Relaxed point defects in NbZr4N5 (I4/mmm)

Each is one defect in a periodic cell, named by the atoms that it adds and removes. Nearby atoms may have rearranged, and its site needn't be the most stable one. Unless it was free, the lattice is the bulk crystal's, which may come from another functional.

One N vacancy (N44Nb9Zr36), relaxed in r2SCAN:
89
Lattice="9.6455 0 0 -4.8227 -4.8227 11.4116 0 -19.2909 22.8232" pbc="T T T"
Nb 0 0 0
Nb 3.134 0 0
Nb 6.512 0 0
Zr 1.596 -1.596 2.203
Zr 4.823 -1.623 2.19
Zr 8.049 -1.596 2.203
Zr 0 -3.226 4.578
Zr 3.217 -3.217 4.568
Zr 6.428 -3.217 4.568
Zr 1.596 -4.823 6.833
Zr 4.823 -4.823 6.836
Zr 8.049 -4.823 6.833
N 0 -3.209 6.889
N 3.215 -3.215 6.882
N 6.43 -3.215 6.882
N -1.603 -4.823 9.137
N 1.603 -4.823 9.137
N 4.823 -4.823 9.118
Zr 0 -6.446 9.222
Zr 3.227 -6.419 9.208
Zr 6.419 -6.419 9.208
N 3.272 -9.645 11.412
N 6.374 -9.645 11.412
Nb -1.514 -8.132 11.412
Nb 1.514 -8.132 11.412
Nb 4.823 -7.956 11.412
N -3.167 -6.479 11.412
N 3.167 -6.479 11.412
N 0 -6.374 11.412
Zr 0 -9.645 13.592
Zr 3.199 -9.645 13.601
Zr 6.446 -9.645 13.601
N 1.621 -11.267 13.688
N 8.024 -11.267 13.688
N 4.823 -11.249 13.686
N -1.621 -8.024 13.688
N 1.621 -8.024 13.688
N 4.823 -8.042 13.686
N 0 -12.855 15.935
N 3.215 -12.861 15.941
N 6.43 -12.861 15.941
N -3.209 -9.645 15.935
N 0 -9.645 15.935
N 3.209 -9.645 15.935
Zr -1.605 -11.251 15.98
Zr 1.605 -11.251 15.98
Zr 4.823 -11.242 15.99
Zr 0 -12.872 18.245
N 1.614 -14.468 18.3
N 4.823 -14.468 18.3
N 8.032 -14.468 18.3
Zr 3.217 -12.863 18.255
Zr 6.428 -12.863 18.255
N -1.607 -11.253 18.294
N 1.607 -11.253 18.294
N 4.823 -11.259 18.3
N 0 -16.072 20.548
N 3.202 -16.089 20.547
N 6.444 -16.089 20.547
N 0 -12.865 20.548
N -3.202 -12.847 20.547
N 3.202 -12.847 20.547
Zr -1.623 -14.468 20.634
Zr 1.623 -14.468 20.634
Zr 4.823 -14.468 20.643
N 4.823 -17.74 22.823
N -1.656 -17.635 22.823
N 1.656 -17.635 22.823
Nb 0 -16.157 22.823
Nb -3.309 -15.982 22.823
Nb 3.309 -15.982 22.823
Zr -1.596 -17.695 25.026
Zr 1.596 -17.695 25.026
Zr 4.823 -17.668 25.013
N 0 -19.291 25.117
N 3.219 -19.291 25.098
N 6.426 -19.291 25.098
N 4.823 -20.905 27.346
N -1.607 -20.898 27.353
N 1.607 -20.898 27.353
Zr -3.226 -19.291 27.401
Zr 0 -19.291 27.399
Zr 3.226 -19.291 27.401
Zr -1.605 -20.896 29.667
Zr 1.605 -20.896 29.667
Zr 4.823 -20.887 29.657
Zr -3.227 -22.518 32.032
Zr 0 -22.49 32.045
Zr 3.227 -22.518 32.032
